Relaxed structures: Cu(001) on TiN(110) (rock salt structure)

The metal film is strained to fit the substrate, and the learned potential PET-MAD placed it. DFT then relaxed the substrate's upper half and the film's two nearest planes, with the rest of the film rigid.

The substrate's slab alone (18 N and 18 Ti atoms), relaxed in r2SCAN+rVV10:
36
Lattice="2.9876 4.2251 0 -5.9753 4.2251 0 0 0 25.9777" pbc="T T F"
N -4.482 4.226 5.5
N -1.494 4.226 5.5
N 1.493 4.226 5.5
Ti -1.494 2.112 5.639
Ti 1.494 2.112 5.639
Ti -1.494 6.337 5.639
N -2.988 2.112 6.949
N 0 2.112 6.949
Ti -2.988 4.225 6.86
Ti -0.001 4.225 6.86
Ti 2.987 4.225 6.86
N -2.988 6.338 6.949
Ti -1.494 2.113 8.447
Ti 1.494 2.113 8.447
N -4.481 4.225 8.447
N -1.494 4.225 8.447
N 1.494 4.225 8.447
Ti -1.494 6.338 8.447
N -2.988 2.112 9.946
N 0 2.112 9.946
N -2.988 6.338 9.946
Ti 0 0 9.973
Ti -2.987 4.225 9.973
Ti 0 4.225 9.973
Ti -1.494 2.112 11.543
Ti 1.493 2.112 11.543
N -4.482 4.225 11.459
N -1.494 4.225 11.459
N 1.494 4.225 11.459
Ti -1.494 6.337 11.543
Ti -2.988 4.224 12.769
Ti 0 4.224 12.769
Ti 2.987 4.224 12.769
N -2.988 2.112 12.902
N 0 2.112 12.902
N -2.988 6.337 12.902

The strained film alone (24 Cu atoms), relaxed in r2SCAN+rVV10:
24
Lattice="2.9876 4.2251 0 -5.9753 4.2251 0 0 0 25.9777" pbc="T T F"
Cu -1.381 1.289 15.078
Cu -3.373 2.698 15.078
Cu 0.113 3.402 15.078
Cu -5.365 4.106 15.078
Cu -1.879 4.81 15.078
Cu -3.871 6.218 15.078
Cu 0.361 1.642 16.822
Cu -1.63 3.051 16.822
Cu 1.855 3.755 16.822
Cu -3.622 4.459 16.822
Cu -0.137 5.163 16.822
Cu -2.128 6.572 16.822
Cu -1.381 1.292 18.642
Cu -3.373 2.7 18.642
Cu 0.113 3.404 18.642
Cu -5.365 4.108 18.642
Cu -1.879 4.813 18.642
Cu -3.871 6.221 18.642
Cu 0.362 1.644 20.422
Cu -1.63 3.052 20.422
Cu 1.855 3.756 20.422
Cu -3.622 4.461 20.422
Cu -0.136 5.165 20.422
Cu -2.128 6.573 20.422
